Relaxed structures from a DFT study of Ge on Si's site next to Sn on Si's site in SiO2 (P3221)

They can include metastable forms, forms that only their symmetry keeps from distorting, and reference structures, such as a clean host or a free molecule. Many lattices were held, and may come from another functional. Learned potentials proposed many of the starting structures, and made any amorphous part.

A supercell with the defect (1 Ge, 96 O, 46 Si and 1 Sn atoms), relaxed in r2SCAN:
144
Lattice="-12.2981 4.2602 0 -2.4596 -12.7805 0 7.3788 4.2602 10.8321" pbc="T T T"
Si -8.519 -6.272 0.018
Si -11.034 -2.05 0.008
Ge -13.511 -6.053 0.064
Si -8.488 2.217 0.072
O -11.845 -5.968 0.547
O -4.538 -10.232 0.606
O -7.058 -6.006 0.643
O -2.19 -5.998 0.63
O -9.571 -1.803 0.638
O -4.617 -1.779 0.628
O -11.949 2.43 0.602
O -6.989 2.365 0.634
O -2.143 -2.523 1.139
O -9.484 -6.787 1.212
O -4.618 -6.766 1.166
O -12.043 -2.528 1.18
O -7.085 -2.501 1.152
O -9.487 1.657 1.218
O -4.509 1.732 1.176
O -2.106 -10.906 1.433
Si -10.964 -6.521 1.799
Si -6.073 -6.519 1.818
Si -1.211 -6.529 1.805
Si -8.545 -2.273 1.795
Si -3.603 -2.278 1.789
Si -10.968 1.941 1.8
Si -5.984 1.909 1.806
Si -3.65 -10.713 1.872
O -11.571 -7.873 2.425
O -9.044 -3.658 2.449
O -11.515 0.565 2.434
O -1.748 0.661 2.409
O -6.607 -7.902 2.454
O -1.769 -7.901 2.452
O -4.132 -3.648 2.46
O -6.511 0.53 2.455
O 1.368 -1.169 2.938
O -8.48 -1.14 2.948
O -3.701 -9.607 3.049
O -10.932 -5.403 2.97
O -6.007 -5.398 2.981
O -1.115 -5.421 2.983
O -3.534 -1.161 2.957
O -5.969 3.04 2.954
Si -7.549 -8.556 3.594
Si -2.684 -8.503 3.648
Si -9.977 -4.274 3.614
Si -0.154 -4.287 3.611
Si -5.078 -4.25 3.628
Si -7.531 -0.007 3.592
Si -2.624 0.007 3.595
Si -10.026 4.26 3.59
O -8.57 -7.454 4.189
O -1.057 -3.105 4.233
O -8.455 1.174 4.188
O -3.582 -7.348 4.314
O -10.888 -3.125 4.281
O -6.012 -3.098 4.271
O -3.57 1.118 4.281
O 1.324 1.114 4.267
O -1.602 -0.576 4.702
O -9.071 3.655 4.747
O -1.717 -9.155 4.769
O -9.032 -4.919 4.755
O -4.159 -4.86 4.809
O 0.786 -4.893 4.78
O -6.65 -0.604 4.804
O -4.159 3.635 4.78
Si -8.562 -6.337 5.357
Si 1.332 -6.261 5.439
Si -6.061 -1.964 5.426
Si -1.077 -1.948 5.361
Si 1.272 2.246 5.419
Si -8.526 2.274 5.374
Si -3.637 2.253 5.433
Si -3.633 -6.228 5.475
O -7.058 -6.209 5.921
O -4.577 -1.67 5.994
O 0.384 -1.734 6.004
O -7.061 2.524 6.003
O -2.159 -6.001 6.086
O -9.509 -1.745 6.09
O -2.179 2.499 6.078
O 2.739 2.488 6.05
O -2.075 -2.384 6.546
O 0.315 -6.766 6.591
O -7.024 -2.458 6.635
O 2.801 -2.506 6.562
O -4.636 1.745 6.599
O 0.28 1.755 6.598
O -7.087 5.995 6.556
O -4.618 -6.745 6.659
Si -3.563 -2.233 7.126
Si -6.154 -6.706 7.164
Si -1.145 -6.521 7.233
Si 1.341 -2.251 7.204
Si -6.116 1.975 7.195
Si -1.179 1.995 7.245
Si 3.759 1.998 7.207
Si -8.5 -2.233 7.263
O -4.03 -3.704 7.585
O -4.19 4.65 7.743
O 0.786 -3.625 7.846
O -6.688 0.588 7.787
O -1.682 -7.905 7.867
O -9.003 -3.645 7.858
O -1.714 0.614 7.885
O 3.246 0.625 7.876
O -6.34 -5.678 8.393
O -1.065 -5.408 8.4
O -3.554 -1.206 8.384
O 1.385 -1.134 8.374
O -6.096 3.031 8.42
O -1.101 3.121 8.405
O 3.855 3.132 8.355
O 3.8 -5.387 8.451
Si 2.356 -8.532 9.013
Sn -5.193 -4.275 9.005
Si -0.127 -4.257 9.025
Si -2.64 -0.042 9.039
Si 2.281 0.036 9.03
Si -7.623 0.107 9.017
Si -5.108 4.169 8.996
Si -0.171 4.28 9.034
O 3.721 -2.966 9.562
O -6.387 -2.876 9.561
O 1.329 1.199 9.62
O -5.999 5.355 9.629
O -1.11 5.448 9.648
O 1.437 -7.377 9.663
O -1.069 -3.128 9.685
O -3.602 1.075 9.69
O 0.817 -4.879 10.183
O -1.692 -0.642 10.203
O -4.161 3.587 10.17
O 5.741 3.603 10.17
O 0.757 3.682 10.219
O 3.174 -0.529 10.258
O -6.697 -0.263 10.305
O -4.058 -4.836 10.452
Si 1.373 -6.252 10.819
Si 3.72 -1.941 10.822
Si 6.253 2.21 10.8
Si 1.291 2.281 10.824
